Relaxed structures: R-3m RbSmS2(0001) on I41/amd GdVO4(100)

6 cells of RbSmS2(0001) on 2 of GdVO4(100), with [1-100] along [010]; the film is strained by +1.8% and −0.1% in the plane and −0.4% along its normal. The learned potential PET-MAD placed the film on the substrate, for up to three pairs of terminations. DFT then relaxed up to 6 Å on each side of the interface, with the rest of the substrate held and the rest of the film rigid, and the same atoms of each slab alone.

The interface (24 Gd, 96 O, 18 Rb, 36 S, 18 Sm and 24 V atoms), relaxed in r2SCAN+rVV10:
216
Lattice="0 7.1589 0 -12.6334 0 0 0 0 57.6" pbc="T T F"
O -6.734 0 6.521
O -0.417 0 6.521
O -7.475 3.576 6.52
O -1.158 3.576 6.52
O -11.491 4.884 7.647
O -5.174 4.884 7.647
O -9.031 5.85 7.65
O -2.715 5.85 7.65
O -9.034 1.302 7.652
O -2.718 1.302 7.652
O -11.49 2.271 7.651
O -5.173 2.271 7.651
V -12.632 3.577 7.704
V -6.315 3.577 7.704
V -7.893 7.156 7.707
V -1.576 7.156 7.707
Gd -9.424 3.575 7.837
Gd -3.107 3.575 7.837
Gd -11.102 7.156 7.836
Gd -4.786 7.156 7.836
O -7.388 3.579 9.078
O -1.071 3.579 9.078
O -6.82 7.153 9.079
O -0.503 7.153 9.079
O -9.945 3.58 10.003
O -3.628 3.58 10.003
O -10.581 7.155 10.004
O -4.264 7.155 10.004
V -9.466 0 11.309
V -3.15 0 11.309
O -8.38 1.313 11.317
O -2.063 1.313 11.317
O -12.145 2.265 11.318
O -5.828 2.265 11.318
V -11.06 3.579 11.308
Gd -7.889 3.579 11.295
V -4.744 3.579 11.308
Gd -1.572 3.579 11.295
O -12.149 4.891 11.319
O -5.832 4.891 11.319
O -8.38 5.845 11.322
O -2.064 5.845 11.322
Gd -6.32 7.158 11.297
Gd -0.004 7.158 11.297
O -10.567 0 12.607
O -4.25 0 12.607
O -9.962 3.579 12.607
O -3.646 3.579 12.607
O -6.804 0 13.555
O -0.487 0 13.555
O -7.409 3.579 13.555
O -1.092 3.579 13.555
Gd -11.054 0 14.871
V -7.896 0 14.871
Gd -4.737 0 14.871
V -1.579 0 14.871
O -8.988 1.316 14.871
O -2.671 1.316 14.871
O -11.541 2.263 14.871
O -5.225 2.263 14.871
Gd -9.475 3.579 14.871
V -6.317 3.579 14.871
Gd -3.158 3.579 14.871
V 0 3.579 14.871
O -11.541 4.895 14.871
O -5.225 4.895 14.871
O -8.988 5.843 14.871
O -2.671 5.843 14.871
O -6.804 0 16.187
O -0.487 0 16.187
O -7.409 3.579 16.187
O -1.092 3.579 16.187
O -10.567 0 17.134
O -4.25 0 17.134
O -9.962 3.579 17.134
O -3.646 3.579 17.134
V -9.475 0 18.45
Gd -6.317 0 18.45
V -3.158 0 18.45
Gd 0 0 18.45
O -8.383 1.316 18.45
O -2.066 1.316 18.45
O -12.146 2.263 18.45
O -5.83 2.263 18.45
V -11.054 3.579 18.45
Gd -7.896 3.579 18.45
V -4.737 3.579 18.45
Gd -1.579 3.579 18.45
O -12.146 4.895 18.45
O -5.83 4.895 18.45
O -8.383 5.843 18.45
O -2.066 5.843 18.45
O -10.567 0 19.766
O -4.25 0 19.766
O -9.962 3.579 19.766
O -3.646 3.579 19.766
O -6.804 0 20.714
O -0.487 0 20.714
O -7.409 3.579 20.714
O -1.092 3.579 20.714
O -8.978 1.308 22.041
O -2.662 1.309 22.043
O -11.552 2.263 22.034
O -5.233 2.262 22.036
Gd -9.49 3.577 22.017
V -6.321 3.577 22.023
Gd -3.176 3.578 22.025
V -0.005 3.578 22.022
O -11.549 4.888 22.015
O -5.229 4.886 22.024
O -8.979 5.843 22.015
O -2.665 5.844 22.021
Gd -11.038 7.154 22.023
V -7.889 7.153 22.024
Gd -4.718 7.153 22.029
V -1.573 7.154 22.025
O -7.434 3.586 23.34
O -1.124 3.594 23.338
O -6.771 7.133 23.34
O -0.463 7.137 23.345
O -10.005 3.611 24.291
O -3.687 3.588 24.32
O -10.531 7.092 24.301
O -4.209 7.113 24.326
Gd -7.933 3.548 25.514
Gd -1.614 3.54 25.51
Gd -12.602 7.143 25.527
Gd -6.289 7.154 25.518
O -8.346 1.284 25.668
O -2.05 1.283 25.748
O -12.188 2.249 25.654
O -5.852 2.256 25.734
V -11.049 3.553 25.662
V -4.726 3.573 25.699
V -9.486 7.137 25.674
V -3.176 7.122 25.71
O -12.187 4.856 25.815
O -5.886 4.865 25.802
O -8.349 5.832 25.81
O -2.016 5.828 25.809
O -10.64 0.005 26.876
O -9.892 3.509 26.86
O -3.582 3.605 26.912
O -4.33 7.092 26.912
Rb -5.79 5.199 29.067
Rb -1.891 5.221 29.088
Rb -10.181 5.277 29.072
S -12.308 6.382 31.139
S -8.026 6.38 31.125
S -10.168 2.845 31.188
S -5.942 2.842 31.185
S -1.754 2.841 31.185
S -3.847 6.385 31.204
Sm -10.164 0.444 32.578
Sm -5.96 0.445 32.612
Sm -1.741 0.447 32.621
Sm -12.273 3.988 32.639
Sm -8.057 3.989 32.632
Sm -3.849 3.98 32.678
S -12.26 1.589 34.125
S -8.069 1.59 34.12
S -3.851 1.589 34.149
S -10.164 5.21 34.122
S -5.963 5.202 34.148
S -1.737 5.2 34.152
Rb -10.166 2.782 36.419
Rb -5.955 2.782 36.419
Rb -1.744 2.782 36.419
Rb -12.272 6.361 36.419
Rb -8.061 6.361 36.419
Rb -3.85 6.361 36.419
S -10.166 0.396 38.726
S -5.955 0.396 38.726
S -1.744 0.396 38.726
S -12.272 3.975 38.726
S -8.061 3.975 38.726
S -3.85 3.975 38.726
Sm -12.272 1.589 40.219
Sm -8.061 1.589 40.219
Sm -3.849 1.589 40.219
Sm -10.166 5.168 40.219
Sm -5.955 5.168 40.219
Sm -1.744 5.168 40.219
S -10.166 2.782 41.712
S -5.955 2.782 41.712
S -1.744 2.782 41.712
S -12.272 6.361 41.712
S -8.061 6.361 41.712
S -3.85 6.361 41.712
Rb -10.166 0.396 44.02
Rb -5.955 0.396 44.02
Rb -1.744 0.396 44.02
Rb -12.272 3.975 44.02
Rb -8.061 3.975 44.02
Rb -3.85 3.975 44.02
S -12.274 1.595 46.307
S -8.063 1.595 46.307
S -3.852 1.595 46.307
S -10.169 5.136 46.306
S -5.958 5.136 46.306
S -1.747 5.136 46.306
Sm -12.277 6.363 47.714
Sm -8.066 6.363 47.714
Sm -3.854 6.363 47.714
Sm -10.17 2.736 47.767
Sm -5.959 2.736 47.767
Sm -1.748 2.736 47.767
S -10.169 0.356 49.141
S -5.957 0.356 49.141
S -1.746 0.356 49.141
S -12.274 3.969 49.175
S -8.062 3.969 49.175
S -3.851 3.969 49.175
Rb -10.168 5.156 51.185
Rb -5.956 5.156 51.185
Rb -1.745 5.156 51.185

The strained slab of R-3m RbSmS2(0001) alone (18 Rb, 36 S and 18 Sm atoms), relaxed in r2SCAN+rVV10:
72
Lattice="0 7.1589 0 -12.6334 0 0 0 0 35.84" pbc="T T F"
Rb -10.167 5.155 6.879
Rb -5.955 5.155 6.879
Rb -1.744 5.156 6.879
S -12.272 6.346 8.83
S -8.061 6.345 8.829
S -3.85 6.346 8.83
S -10.167 2.799 8.874
S -5.955 2.799 8.874
S -1.744 2.799 8.874
Sm -10.166 0.413 10.313
Sm -5.955 0.413 10.313
Sm -1.744 0.413 10.313
Sm -12.272 3.945 10.365
Sm -8.061 3.945 10.365
Sm -3.85 3.945 10.365
S -12.272 1.55 11.823
S -8.061 1.55 11.823
S -3.85 1.55 11.823
S -10.167 5.174 11.831
S -5.955 5.174 11.831
S -1.744 5.174 11.831
Rb -10.167 2.75 14.118
Rb -5.955 2.75 14.118
Rb -1.744 2.75 14.118
Rb -12.272 6.33 14.118
Rb -8.061 6.33 14.118
Rb -3.85 6.33 14.118
S -10.167 0.364 16.426
S -5.955 0.364 16.426
S -1.744 0.364 16.426
S -12.272 3.943 16.426
S -8.061 3.943 16.426
S -3.85 3.943 16.426
Sm -12.272 1.557 17.919
Sm -8.061 1.557 17.919
Sm -3.85 1.557 17.919
Sm -10.166 5.136 17.919
Sm -5.955 5.136 17.919
Sm -1.744 5.136 17.919
S -10.167 2.75 19.412
S -5.955 2.75 19.412
S -1.744 2.75 19.412
S -12.272 6.329 19.412
S -8.061 6.329 19.412
S -3.85 6.329 19.412
Rb -10.167 0.364 21.72
Rb -5.955 0.364 21.72
Rb -1.744 0.364 21.72
Rb -12.272 3.943 21.72
Rb -8.061 3.943 21.72
Rb -3.85 3.943 21.72
S -12.274 1.563 24.007
S -8.063 1.563 24.007
S -3.852 1.563 24.007
S -10.169 5.104 24.006
S -5.958 5.104 24.006
S -1.747 5.104 24.006
Sm -12.277 6.331 25.414
Sm -8.066 6.331 25.414
Sm -3.855 6.331 25.414
Sm -10.171 2.705 25.466
Sm -5.959 2.705 25.466
Sm -1.748 2.705 25.466
S -10.169 0.324 26.841
S -5.958 0.324 26.841
S -1.747 0.324 26.841
S -12.274 3.938 26.875
S -8.063 3.938 26.875
S -3.852 3.938 26.875
Rb -10.168 5.124 28.884
Rb -5.957 5.124 28.884
Rb -1.746 5.124 28.884
